Relaxed point defects in AlCsTe2 (I-42d)

Each is one defect in a periodic cell, named by the atoms that it adds and removes. Nearby atoms may have rearranged, and its site needn't be the most stable one. Unless it was free, the lattice is the bulk crystal's, which may come from another functional.

Be in place of one Al atom (Al11BeCs12Te24, charge +1), loosely relaxed in r2SCAN+rVV10:
48
Lattice="-8.2346 0 9.1488 -8.2346 0 -9.1488 -4.1173 -12.3519 -4.5744" pbc="T T T"
Te -11.34 -10.89 -12.508
Te -10.133 -7.096 -10.565
Te -9.482 -2.174 -8.18
Te -9.493 -10.358 -8.092
Te -7.167 -6.226 -7.963
Cs -12.215 -8.097 -6.869
Al -8.285 -4.088 -6.882
Al -16.383 -12.075 -6.797
Te -6.187 -11.213 -5.758
Te -14.234 -11.042 -5.789
Te -6.158 -2.925 -5.832
Te -10.274 -5.159 -5.528
Cs -8.274 -8.274 -4.663
Cs -16.592 -8.373 -4.612
Al -12.478 -4.122 -4.547
Cs -8.417 -0.28 -4.439
Te -5.333 -6.172 -3.568
Te -13.611 -6.244 -3.48
Te -11.131 -10.331 -3.359
Te -11.559 -2.125 -3.023
Al -4.095 -8.073 -2.354
Al -12.325 -8.231 -2.326
Cs -8.247 -4.039 -2.303
Cs -16.273 -3.882 -2.26
Al -4.135 0.001 -2.294
Cs -16.305 -12.349 -2.047
Te -10.235 -7.007 -1.274
Te -5.96 -9.445 -1.168
Te -14.332 -9.399 -1.086
Te -6.149 -1.193 -1.108
Te -14.295 -0.472 -0.626
Al -8.157 -8.163 -0.154
Cs -4.114 -4.218 -0.101
Al -16.464 -8.312 -0.013
Al -8.189 -0.003 0.029
Cs -12.443 -4.172 0.095
Be -0.496 -0.107 0.082
Te -9.322 -10.242 0.934
Te -7.024 -6.203 1.138
Te -9.442 -2.057 1.099
Cs -12.345 -8.275 2.223
Al -8.263 -4.124 2.217
Cs -4.038 -0.024 2.26
Te -6.181 -2.934 3.311
Te -10.281 -5.31 3.406
Al -12.342 -4.082 4.498
Cs -8.211 -0.023 4.645
Te -11.183 -2.099 5.748

Be in place of one Al atom (Al31BeCs32Te64, charge -1), relaxed in r2SCAN+rVV10:
128
Lattice="0 0 18.2976 0 -16.4692 9.1488 16.4692 0 9.1488" pbc="T T T"
Te 2.067 -2.961 3.413
Cs 0.001 -0.008 4.453
Al 4.112 -4.117 4.572
Te 2.946 -6.184 5.719
Te 5.297 -2.064 5.722
Cs 0.008 -4.11 6.837
Cs 8.247 -4.111 6.868
Al 4.121 -0.004 6.861
Te 2.06 -9.417 8
Te 6.183 -7.063 7.997
Te 2.063 -1.178 8.011
Te 10.309 -1.162 7.993
Cs 4.111 -4.124 9.146
Al 8.252 -0.006 9.144
Cs 4.086 -12.403 9.168
Al 8.233 -8.237 9.156
Cs 12.386 -4.08 9.168
Te 1.093 -14.488 10.2
Te 15.373 -1.993 10.201
Te 7.048 -10.305 10.283
Te 1.169 -6.184 10.283
Te 9.414 -6.167 10.283
Te 7.059 -2.057 10.292
Cs 4.069 -16.447 11.406
Al 0.041 -12.431 11.376
Al 8.235 -12.355 11.438
Cs 4.112 -8.239 11.434
Al 8.23 -4.116 11.439
Al 16.429 -4.048 11.379
Cs 12.406 -0.019 11.402
Te 6.186 -13.538 12.59
Te 2.067 -11.203 12.558
Te 10.301 -11.172 12.568
Te 6.176 -5.303 12.585
Te 14.412 -5.273 12.578
Te 2.054 -2.947 12.573
Te 10.292 -2.936 12.573
Al 4.116 -12.358 13.716
Al 12.355 -12.353 13.727
Cs -0.001 -8.25 13.712
Cs 8.235 -8.241 13.721
Al 4.113 -4.118 13.727
Al 12.35 -4.118 13.717
Cs 8.233 -0.004 13.729
Cs 0.001 -0.007 13.843
Te 2.942 -14.422 14.859
Te 11.2 -14.41 14.875
Te 5.294 -10.3 14.871
Te 13.533 -10.291 14.866
Te 2.933 -6.183 14.861
Te 11.166 -6.174 14.871
Te 5.266 -2.062 14.875
Te 13.519 -2.054 14.864
Cs 8.245 -12.358 16.011
Cs 16.446 -12.404 16.041
Al 4.113 -8.238 16.008
Al 12.351 -8.234 16.009
Cs 0.022 -4.065 16.041
Cs 8.227 -4.106 16.012
Al 12.345 0.001 16.009
Al 12.424 -16.431 16.071
Al 4.043 -0.042 16.071
Te 14.417 -7.063 17.146
Te 14.484 -15.376 17.24
Te 6.185 -15.298 17.153
Te 2.058 -9.412 17.161
Te 10.306 -9.422 17.17
Te 6.171 -7.053 17.151
Te 10.292 -1.175 17.17
Te 1.99 -1.1 17.25
Cs 4.119 -12.367 18.297
Cs 12.397 -12.392 18.274
Al 16.464 -8.257 18.3
Al 0.003 -8.218 18.301
Al 8.232 -8.238 18.289
Cs 4.075 -4.09 18.274
Cs 12.351 -4.117 18.297
Al 16.467 -0.004 18.296
Te 1.169 -14.413 19.442
Te 7.056 -10.293 19.441
Te 9.402 -6.183 19.441
Te 15.292 -2.065 19.438
Te 9.414 -14.415 19.452
Te 15.311 -10.314 19.455
Te 1.158 -6.166 19.461
Te 7.054 -2.059 19.45
Cs 4.113 -16.459 20.609
Al 8.24 -12.352 20.585
Al 0.001 -12.348 20.585
Cs 4.115 -8.221 20.576
Cs 12.359 -8.243 20.575
Al 8.228 -4.121 20.588
Al 16.464 -4.126 20.585
Cs 12.359 -0.003 20.609
Te 6.185 -13.523 21.734
Te 14.411 -13.513 21.726
Te 2.064 -11.172 21.719
Te 10.299 -11.176 21.725
Te 6.18 -5.298 21.743
Te 14.413 -5.306 21.735
Te 10.295 -2.948 21.716
Al 4.114 -12.358 22.874
Al 12.356 -12.358 22.868
Cs 0.006 -8.238 22.863
Cs 8.236 -8.241 22.869
Al 12.354 -4.117 22.873
Cs 8.243 -0.013 22.877
Te 2.959 -14.409 24.025
Te 11.165 -14.414 24.011
Te 5.294 -10.297 24.01
Te 13.518 -10.292 24.019
Te 11.171 -6.178 24.008
Te 13.504 -2.066 24.027
Cs 16.466 -12.355 25.132
Cs 8.227 -12.354 25.167
Al 4.119 -8.243 25.156
Al 12.348 -8.23 25.157
Te 6.166 -15.312 26.279
Te 14.414 -15.296 26.292
Te 10.293 -9.411 26.31
Te 14.417 -7.056 26.284
Al 8.216 -16.467 27.442
Cs 12.361 -12.358 27.442
Be 16.467 -0.006 27.447
Te 9.406 -14.415 28.59
Te 15.295 -10.292 28.578
Cs 12.362 -8.224 29.73
Te 14.424 -13.527 30.89

Be in place of one Al atom (Al31BeCs32Te64, atomic moments summing to 0.6 μB), relaxed in r2SCAN+rVV10:
128
Lattice="0 0 18.2976 0 -16.4692 9.1488 16.4692 0 9.1488" pbc="T T T"
Cs 4.162 0 2.394
Te 2.06 -2.937 3.416
Al 4.103 -4.112 4.58
Cs 8.249 -0.011 4.597
Te 2.929 -6.172 5.723
Te 5.286 -2.063 5.74
Al 4.112 -8.227 6.861
Cs 0 -4.117 6.856
Cs 8.242 -4.115 6.867
Al 4.115 -0.002 6.882
Te 2.058 -9.42 8
Te 6.174 -7.056 8.004
Te 2.06 -1.171 8.035
Te 10.292 -1.167 8.014
Al 0.001 -8.239 9.133
Cs 4.046 -12.431 9.179
Al 8.226 -8.234 9.153
Cs 4.102 -4.123 9.156
Cs 12.344 -4.126 9.157
Al 8.234 -0.001 9.16
Be 16.234 -0.01 9.249
Te 15.31 -2.043 10.206
Te 1.084 -14.66 10.308
Te 7.038 -10.307 10.266
Te 1.159 -6.179 10.3
Te 9.381 -6.174 10.318
Te 7.043 -2.052 10.306
Al 0.001 -12.409 11.347
Al 8.24 -12.338 11.432
Cs 4.127 -8.226 11.437
Cs 12.355 -8.214 11.435
Al 16.436 -4.064 11.411
Cs 12.38 -0.023 11.424
Al 8.216 -4.106 11.455
Te 2.078 -11.254 12.491
Te 6.205 -13.517 12.612
Te 10.294 -11.164 12.579
Te 6.158 -5.26 12.635
Te 14.4 -5.273 12.578
Te 2.033 -2.926 12.593
Te 10.279 -2.928 12.584
Al 4.119 -12.377 13.726
Al 12.347 -12.347 13.732
Cs 0.02 -8.268 13.699
Cs 8.217 -8.238 13.726
Cs 16.459 -8.227 13.715
Al 12.336 -4.114 13.721
Cs 16.444 -0.053 13.724
Al 4.07 -4.111 13.755
Cs 8.198 -0.021 13.752
Te 5.264 -10.285 14.847
Te 2.929 -14.423 14.874
Te 11.192 -14.408 14.882
Te 13.522 -10.282 14.865
Te 2.904 -6.175 14.889
Te 11.162 -6.172 14.872
Te 13.51 -2.061 14.878
Te 5.173 -2.065 15.005
Cs 0.004 -12.36 16.006
Cs 8.234 -12.337 16.007
Al 4.1 -8.23 16.022
Al 12.341 -8.231 16.012
Cs 8.224 -4.098 16.022
Al 12.384 -16.445 16.073
Cs 0.065 -3.98 16.094
Te 6.179 -15.291 17.158
Te 14.444 -15.338 17.242
Te 2.052 -9.411 17.17
Te 10.29 -9.409 17.17
Te 14.407 -7.057 17.153
Te 6.159 -7.044 17.156
Te 10.294 -1.165 17.167
Te 2.059 -0.889 17.425
Cs 4.113 -12.356 18.302
Cs 12.344 -12.377 18.275
Al 8.222 -8.227 18.294
Cs 4.07 -4.076 18.326
Cs 12.349 -4.111 18.3
Te 7.06 -10.289 19.444
Te 15.299 -10.324 19.407
Te 9.393 -6.17 19.442
Te 7.062 -2.047 19.443
Te 1.166 -14.403 19.451
Te 9.406 -14.42 19.466
Te 1.148 -6.161 19.462
Te 15.282 -2.058 19.451
Cs 4.108 -16.45 20.61
Al 8.238 -12.349 20.586
Cs 4.118 -8.22 20.582
Cs 12.364 -8.227 20.574
Al 8.232 -4.107 20.592
Al 16.45 -4.118 20.598
Te 14.438 -13.554 21.729
Te 6.181 -13.518 21.735
Te 2.062 -11.151 21.715
Te 10.307 -11.166 21.711
Te 6.174 -5.277 21.74
Te 10.299 -2.937 21.724
Te 14.415 -5.298 21.764
Al 12.361 -12.348 22.849
Al 4.124 -12.318 22.86
Cs 8.233 -8.234 22.864
Al 12.352 -4.107 22.887
Te 2.934 -14.363 24.005
Te 11.189 -14.422 23.978
Te 5.3 -10.28 24.026
Te 13.525 -10.295 24.015
Te 11.167 -6.172 24.01
Te 13.515 -2.054 24.043
Cs 8.266 -12.333 25.145
Al 12.353 -16.464 25.164
Al 4.09 -16.375 25.232
Al 12.357 -8.219 25.154
Te 6.205 -15.251 26.309
Te 14.414 -15.289 26.302
Te 10.307 -9.392 26.321
Te 14.439 -7.033 26.251
Cs 12.352 -12.359 27.445
Al 16.463 -8.215 27.444
Al 8.243 -16.453 27.463
Al 16.462 -16.466 27.464
Te 9.427 -14.404 28.611
Te 15.286 -10.278 28.587
Al 16.467 -12.334 29.735
Cs 12.361 -16.463 29.759
Te 14.417 -13.511 30.89
Cs 16.452 -16.452 32.115
Cs 16.442 -12.379 34.305
